Relaxed structures: bilayer CrCuP2Se6

The layers stand free in vacuum.

One layer alone (CrCuP2Se6), relaxed in r2SCAN+rVV10:
10
Lattice="6.2057 -0.0018 0 -3.1011 5.3753 0 0 0 25.92" pbc="T T F"
Se 3.132 1.668 14.658
Se -0.006 3.622 14.661
Se 2.976 5.299 14.663
P 0.999 1.737 15.192
Cu 4.141 3.508 16.292
Cr 1 5.324 16.291
P 1.002 1.741 17.39
Se 5.073 1.667 17.924
Se 2.009 3.624 17.918
Se -0.973 5.303 17.925
